Relaxed structures: GaSb/Hg0.1875Cd0.625Mg0.1875S0.3125Se0.6875 on GaSb(110)

Each layer is strained to the substrate's lattice, and an alloy is one quasirandom cell.

Bulk Hg0.1875Cd0.625Mg0.1875S0.3125Se0.6875, strained in its (110) plane (10 Cd, 3 Hg, 3 Mg, 5 S and 11 Se atoms), relaxed in r2SCAN+rVV10:
32
Lattice="8.6394 0 0 0 12.218 0 0 0 8.3463" pbc="T T T"
Cd 0.059 6.012 1.047
Hg 4.382 0.009 1.094
Cd 8.571 0.014 1.12
S 2.151 4.529 1.081
Se 6.495 4.498 1.11
Hg 4.275 6.017 1.052
S 6.492 10.741 1.065
Se 2.143 10.754 1.058
S 8.591 1.591 3.136
Cd 2.161 2.949 3.1
Mg 6.454 2.889 3.135
Se 0.03 7.661 3.123
Hg 6.479 9.174 3.121
S 4.348 1.55 3.187
Se 4.301 7.633 3.184
Cd 2.176 9.209 3.198
Cd 0.071 0 5.147
Mg 4.256 0.004 5.106
Se 6.414 4.563 5.111
Se 2.205 4.608 5.193
Mg 4.329 6.078 5.221
Cd 8.608 6.052 5.221
S 2.22 10.809 5.192
Se 6.439 10.816 5.231
Se 4.307 1.491 7.222
Cd 2.175 9.232 7.228
Se 0.014 1.54 7.305
Cd 6.464 3.029 7.261
Se 4.319 7.645 7.263
Se 0.009 7.676 7.316
Cd 2.179 3.066 7.35
Cd 6.474 9.213 7.362

A superlattice of the two layers (20 Cd, 32 Ga, 6 Hg, 6 Mg, 10 S, 32 Sb and 22 Se atoms), relaxed in r2SCAN:
128
Lattice="8.6394 0 0 0 12.218 0 0 0 33.9715" pbc="T T T"
Ga 0.001 0.12 1.117
Ga 4.317 0.114 1.109
Sb 2.16 4.748 1.12
Sb 6.479 4.746 1.098
Ga 0.001 6.254 1.108
Ga 4.318 6.251 1.105
Sb 2.158 10.834 1.103
Sb 6.48 10.837 1.115
Sb 0 1.739 3.221
Sb 4.322 1.742 3.209
Sb 8.637 7.845 3.23
Sb 4.322 7.851 3.221
Ga 2.16 3.269 3.29
Ga 6.482 3.274 3.277
Ga 2.157 9.37 3.282
Ga 6.482 9.377 3.295
Ga 0 0.204 5.383
Ga 4.321 0.205 5.374
Sb 2.161 4.783 5.45
Sb 6.48 4.783 5.44
Ga 0 6.308 5.388
Ga 4.32 6.309 5.38
Sb 2.16 10.895 5.434
Sb 6.48 10.896 5.449
Sb 4.321 1.73 7.544
Sb 4.321 7.839 7.546
Sb 0.001 1.729 7.552
Ga 2.161 3.255 7.608
Ga 6.481 3.255 7.596
Sb 0.001 7.838 7.553
Ga 2.161 9.367 7.593
Ga 6.481 9.366 7.607
Ga 0.001 0.203 9.71
Ga 4.321 0.205 9.701
Ga 0.001 6.307 9.709
Ga 4.321 6.308 9.7
Sb 2.162 4.78 9.77
Sb 6.479 4.78 9.757
Sb 2.162 10.896 9.753
Sb 6.48 10.895 9.769
Sb 0.001 1.732 11.868
Sb 4.32 1.727 11.865
Ga 2.161 3.26 11.947
Ga 6.481 3.259 11.93
Sb 0.002 7.845 11.859
Sb 4.321 7.839 11.854
Ga 2.162 9.365 11.916
Ga 6.481 9.366 11.937
Ga 0.003 0.212 14.019
Ga 4.319 0.174 13.998
Ga 4.32 6.318 14.005
Ga 0.002 6.357 14.028
Sb 2.15 4.802 14.116
Sb 6.492 4.809 14.087
Sb 2.15 10.883 14.091
Sb 6.491 10.884 14.118
Sb 4.322 1.755 16.098
Sb 4.324 7.854 16.144
Sb 8.637 1.661 16.204
Ga 6.516 3.203 16.198
Sb 8.637 7.764 16.247
Ga 2.125 9.311 16.241
Ga 2.124 3.21 16.257
Ga 6.516 9.335 16.297
Hg 4.269 6.014 18.12
Hg 4.408 0.041 18.173
S 2.167 4.344 18.298
Cd 0.056 5.868 18.287
Se 2.174 10.614 18.33
S 6.474 10.556 18.291
Cd 8.563 12.102 18.334
Se 6.469 4.337 18.377
Cd 2.185 2.712 20.331
S 8.594 1.385 20.428
Mg 6.459 2.664 20.408
Se 0.034 7.464 20.422
Hg 6.446 8.925 20.356
S 4.365 1.334 20.497
Se 4.284 7.396 20.48
Cd 2.19 8.999 20.456
Se 2.207 4.396 22.414
Se 6.427 4.36 22.36
Cd 0.061 12.008 22.433
Mg 4.248 12.011 22.399
Mg 4.334 5.851 22.505
Cd 8.619 5.851 22.513
S 2.216 10.604 22.452
Se 6.43 10.604 22.454
Se 4.305 1.285 24.505
Cd 6.46 2.828 24.514
Se 4.319 7.419 24.542
Cd 2.18 9.017 24.481
Se 0.01 1.336 24.584
Cd 2.176 2.866 24.576
Se 0.008 7.469 24.61
Cd 6.467 9.003 24.581
S 6.491 10.529 26.64
S 2.146 4.324 26.663
Se 6.495 4.283 26.724
Cd 0.053 5.81 26.693
Hg 4.276 5.809 26.694
Se 2.145 10.543 26.66
Hg 4.384 12.021 26.725
Cd 8.569 12.022 26.743
Cd 2.165 2.729 28.662
Mg 6.463 2.675 28.745
Hg 6.475 8.953 28.676
S 4.356 1.344 28.826
S 8.591 1.38 28.767
Se 0.029 7.444 28.787
Se 4.298 7.414 28.839
Cd 2.175 8.998 28.795
Se 6.414 4.332 30.717
Mg 4.246 12.025 30.747
Se 2.211 4.377 30.756
S 2.217 10.621 30.776
Se 6.422 10.621 30.774
Cd 0.056 12.007 30.784
Mg 4.331 5.831 30.855
Cd 8.614 5.801 30.871
Se 4.309 1.307 32.903
Se 0.012 7.512 32.938
Se 4.309 7.455 32.896
Cd 2.183 9.133 32.89
Cd 6.46 9.079 32.948
Se 0.006 1.378 32.956
Cd 2.185 2.948 33
Cd 6.449 2.933 32.98
